Relaxed structures: Pm-3m VIr3(110) on F-43m AlSb(110)

4 cells of VIr3(110) on 3 of AlSb(110), with [001] along [1-1-2]; the film is strained by −0.6% and −0.6% in the plane and +0.4% along its normal. The learned potential PET-MAD placed the film on the substrate, for up to three pairs of terminations. DFT then relaxed up to 6 Å on each side of the interface, with the rest of the substrate held and the rest of the film rigid, and the same atoms of each slab alone.

The strained slab of Pm-3m VIr3(110) alone (60 Ir and 20 V atoms), relaxed in r2SCAN+rVV10:
80
Lattice="4.3594 6.1652 0 -8.7189 6.1652 0 0 0 25.6" pbc="T T F"
Ir 1.432 2.635 6.852
Ir -0.668 4.119 6.852
Ir -2.927 5.717 6.852
Ir 3.611 5.717 6.852
Ir -5.027 7.202 6.852
Ir 1.512 7.202 6.852
Ir -0.748 8.8 6.852
Ir -2.847 10.284 6.852
V -0.708 1.835 8.003
V -5.067 4.918 8.003
V 1.472 4.918 8.004
V -2.887 8.001 8.004
Ir -2.887 3.377 8.112
Ir -7.246 6.459 8.111
Ir -0.707 6.459 8.111
Ir -5.067 9.542 8.111
Ir 1.478 2.602 9.464
Ir -0.713 4.152 9.464
Ir -2.881 5.685 9.464
Ir 3.658 5.685 9.464
Ir -5.073 7.234 9.464
Ir 1.466 7.234 9.464
Ir -0.702 8.767 9.464
Ir -2.893 10.317 9.464
Ir -0.708 1.836 10.822
V -2.887 3.377 10.758
Ir -5.067 4.918 10.822
Ir 1.472 4.918 10.822
V -7.247 6.459 10.759
V -0.707 6.459 10.759
Ir -2.888 8.001 10.822
V -5.067 9.542 10.759
Ir 1.472 2.607 12.132
Ir -0.708 4.148 12.132
Ir -2.888 5.689 12.132
Ir 3.652 5.689 12.132
Ir -5.067 7.23 12.132
Ir 1.472 7.231 12.132
Ir -0.708 8.772 12.132
Ir -2.888 10.313 12.132
V -0.708 1.836 13.481
Ir -2.888 3.377 13.481
V -5.067 4.918 13.481
V 1.472 4.918 13.481
Ir -7.247 6.46 13.481
Ir -0.708 6.46 13.481
V -2.888 8.001 13.481
Ir -5.067 9.542 13.481
Ir 1.47 2.607 14.829
Ir -0.71 4.147 14.83
Ir -2.889 5.69 14.829
Ir 3.65 5.69 14.829
Ir -5.069 7.23 14.83
Ir 1.47 7.23 14.83
Ir -0.709 8.773 14.829
Ir -2.889 10.313 14.83
Ir -0.709 1.836 16.179
V -2.888 3.377 16.17
Ir -5.069 4.918 16.179
Ir 1.47 4.918 16.179
V -7.247 6.46 16.17
V -0.708 6.46 16.17
Ir -2.889 8.001 16.179
V -5.067 9.543 16.17
Ir 1.464 2.609 17.596
Ir -0.708 4.145 17.591
Ir -2.895 5.691 17.596
Ir 3.644 5.691 17.596
Ir -5.068 7.228 17.591
Ir 1.472 7.228 17.591
Ir -0.715 8.774 17.596
Ir -2.888 10.31 17.591
V -0.71 1.835 18.653
V -5.069 4.917 18.653
V 1.47 4.917 18.653
V -2.89 8 18.653
Ir -2.887 3.375 18.751
Ir -7.247 6.458 18.751
Ir -0.708 6.458 18.751
Ir -5.067 9.54 18.751

The interface (33 Al, 60 Ir, 33 Sb and 20 V atoms), relaxed in r2SCAN+rVV10:
146
Lattice="4.3594 6.1652 0 -8.7189 6.1652 0 0 0 50.4" pbc="T T F"
Sb -2.184 1.735 7.287
Sb -6.543 7.9 7.287
Sb -2.184 7.9 7.287
Al -0.007 0.486 8.097
Al -4.366 6.652 8.097
Al -0.007 6.652 8.097
Al -2.177 3.056 9.615
Al -6.537 9.221 9.615
Al -2.177 9.221 9.615
Sb -4.357 4.606 9.754
Sb 0.002 4.606 9.754
Sb -4.357 10.772 9.754
Al -0.001 0.02 11.913
Sb -2.178 1.57 11.868
Al -4.36 6.186 11.913
Al -0.001 6.186 11.913
Sb -6.538 7.736 11.868
Sb -2.178 7.736 11.868
Al -2.18 3.083 14.07
Al 2.18 3.083 14.07
Sb -4.359 4.624 14.07
Sb 0 4.624 14.07
Al -2.18 9.248 14.07
Sb -4.359 10.789 14.07
Al 0 0 16.25
Sb -2.18 1.541 16.25
Al -4.359 6.165 16.25
Al 0 6.165 16.25
Sb -6.539 7.707 16.25
Sb -2.18 7.707 16.25
Al -2.18 3.083 18.43
Al 2.18 3.083 18.43
Sb -4.359 4.624 18.43
Sb 0 4.624 18.43
Al -2.18 9.248 18.43
Sb -4.359 10.789 18.43
Al 0 0 20.609
Sb -2.18 1.541 20.609
Al -4.359 6.165 20.609
Al 0 6.165 20.609
Sb -6.539 7.707 20.609
Sb -2.18 7.707 20.609
Al -2.18 3.083 22.789
Al 2.18 3.083 22.789
Sb -4.359 4.624 22.789
Sb 0 4.624 22.789
Al -2.18 9.248 22.789
Sb -4.359 10.789 22.789
Al -4.331 6.271 24.897
Sb 2.172 7.621 24.861
Sb -6.591 7.651 24.937
Al -0.009 6.128 24.968
Sb -2.133 7.785 25.029
Al -4.393 12.244 25.021
Al -2.245 3.172 26.826
Sb 0.05 4.443 27.045
Sb -4.254 4.873 27.126
Al -2.118 9.52 27.099
Al -6.483 8.991 27.23
Sb -4.495 10.784 27.278
Sb 1.638 7.949 28.996
Al -0.282 6.103 29.058
Sb -6.194 7.362 29.543
Sb -1.719 8.651 29.636
Al 3.286 5.311 29.806
Al -3.574 5.377 29.768
Ir -3.884 3.264 31.03
Ir -1.685 6.38 31.029
Ir -8.132 6.412 31.197
Ir -6.048 9.475 31.156
V -1.56 1.725 31.323
V -6.04 4.879 31.269
V -3.903 7.941 31.259
V 0.548 4.831 31.358
Ir 0.504 2.553 32.442
Ir -1.672 4.068 32.395
Ir -3.85 5.59 32.434
Ir 2.704 5.647 32.435
Ir -3.845 10.236 32.423
Ir 0.499 7.148 32.495
Ir -1.653 8.686 32.501
Ir -6.013 7.184 32.564
V -3.83 3.301 33.822
Ir -6.016 4.839 33.831
V -1.649 6.376 33.838
Ir -3.821 7.912 33.831
Ir -1.668 1.773 33.868
Ir 0.522 4.841 33.859
V -8.198 6.384 33.871
V -6.001 9.464 33.871
Ir 0.527 2.527 35.18
Ir -1.658 4.071 35.169
Ir -3.83 5.602 35.167
Ir 2.708 5.612 35.182
Ir -6.012 7.154 35.191
Ir 0.524 7.151 35.18
Ir -1.649 8.689 35.17
Ir -3.841 10.238 35.159
V -1.653 1.757 36.534
Ir -3.833 3.298 36.534
V -6.013 4.84 36.534
V 0.526 4.84 36.534
Ir -8.193 6.381 36.534
Ir -1.653 6.381 36.534
V -3.833 7.922 36.534
Ir -6.013 9.464 36.534
Ir 0.526 2.528 37.883
Ir -1.653 4.069 37.883
Ir -3.833 5.61 37.883
Ir 2.706 5.61 37.883
Ir -6.013 7.152 37.883
Ir 0.526 7.152 37.883
Ir -1.653 8.693 37.883
Ir -3.833 10.234 37.883
Ir -1.653 1.758 39.207
Ir -6.013 4.84 39.207
Ir 0.526 4.84 39.207
Ir -3.833 7.923 39.207
V -3.832 3.296 39.262
V -8.191 6.379 39.262
V -1.652 6.379 39.262
V -6.011 9.461 39.262
Ir 0.529 2.525 40.554
Ir -1.657 4.07 40.553
Ir -3.831 5.607 40.554
Ir 2.708 5.607 40.554
Ir -6.017 7.152 40.553
Ir 0.523 7.152 40.553
Ir -1.651 8.69 40.554
Ir -3.837 10.235 40.553
Ir -3.832 3.298 41.889
Ir -8.191 6.38 41.889
Ir -1.652 6.38 41.889
Ir -6.012 9.463 41.889
V -1.652 1.757 42.032
V -6.011 4.839 42.032
V 0.528 4.839 42.032
V -3.832 7.922 42.032
Ir 0.492 2.551 43.166
Ir -1.615 4.04 43.164
Ir -3.867 5.634 43.166
Ir 2.672 5.634 43.166
Ir -5.974 7.123 43.164
Ir 0.565 7.123 43.164
Ir -1.687 8.716 43.166
Ir -3.794 10.205 43.164

The strained slab of Pm-3m VIr3(110) alone (60 Ir and 20 V atoms), relaxed in r2SCAN+rVV10:
80
Lattice="4.3594 6.1652 0 -8.7189 6.1652 0 0 0 25.6" pbc="T T F"
Ir -3.838 3.289 6.845
Ir -8.198 6.371 6.845
Ir -1.658 6.371 6.845
Ir -6.018 9.454 6.845
V -1.658 1.748 6.958
V -6.017 4.83 6.958
V 0.523 4.83 6.958
V -3.837 7.912 6.958
Ir 0.513 2.523 7.981
Ir -1.65 4.053 7.981
Ir -3.846 5.606 7.981
Ir 2.693 5.606 7.981
Ir -6.009 7.136 7.981
Ir 0.53 7.136 7.981
Ir -1.666 8.689 7.981
Ir -3.829 10.218 7.981
Ir -1.658 1.748 9.416
V -3.836 3.289 9.444
Ir -6.017 4.83 9.415
Ir 0.522 4.83 9.416
V -8.196 6.372 9.444
V -1.657 6.372 9.444
Ir -3.838 7.913 9.416
V -6.016 9.455 9.444
Ir 0.523 2.517 10.765
Ir -1.659 4.061 10.764
Ir -3.836 5.6 10.765
Ir 2.703 5.6 10.765
Ir -6.019 7.143 10.764
Ir 0.521 7.143 10.764
Ir -1.657 8.683 10.765
Ir -3.839 10.226 10.764
V -1.657 1.748 12.12
Ir -3.837 3.289 12.12
V -6.017 4.83 12.12
V 0.522 4.83 12.12
Ir -8.197 6.372 12.12
Ir -1.657 6.372 12.12
V -3.837 7.913 12.12
Ir -6.017 9.454 12.12
Ir 0.522 2.518 13.469
Ir -1.657 4.06 13.469
Ir -3.837 5.601 13.469
Ir 2.702 5.601 13.469
Ir -6.017 7.142 13.469
Ir 0.522 7.142 13.469
Ir -1.657 8.684 13.469
Ir -3.837 10.225 13.469
Ir -1.658 1.748 14.794
V -3.836 3.287 14.848
Ir -6.017 4.831 14.794
Ir 0.522 4.831 14.794
V -8.195 6.369 14.848
V -1.656 6.369 14.848
Ir -3.837 7.913 14.794
V -6.015 9.452 14.848
Ir 0.525 2.515 16.14
Ir -1.661 4.06 16.14
Ir -3.835 5.598 16.14
Ir 2.704 5.598 16.14
Ir -6.021 7.143 16.14
Ir 0.518 7.143 16.14
Ir -1.655 8.681 16.14
Ir -3.841 10.225 16.14
Ir -3.836 3.288 17.476
Ir -8.196 6.371 17.476
Ir -1.656 6.371 17.476
Ir -6.016 9.454 17.476
V -1.656 1.747 17.619
V -6.016 4.83 17.619
V 0.523 4.83 17.619
V -3.836 7.912 17.619
Ir 0.488 2.542 18.753
Ir -1.619 4.031 18.75
Ir -3.871 5.624 18.753
Ir 2.668 5.624 18.753
Ir -5.978 7.113 18.75
Ir 0.561 7.113 18.75
Ir -1.691 8.707 18.753
Ir -3.798 10.196 18.75
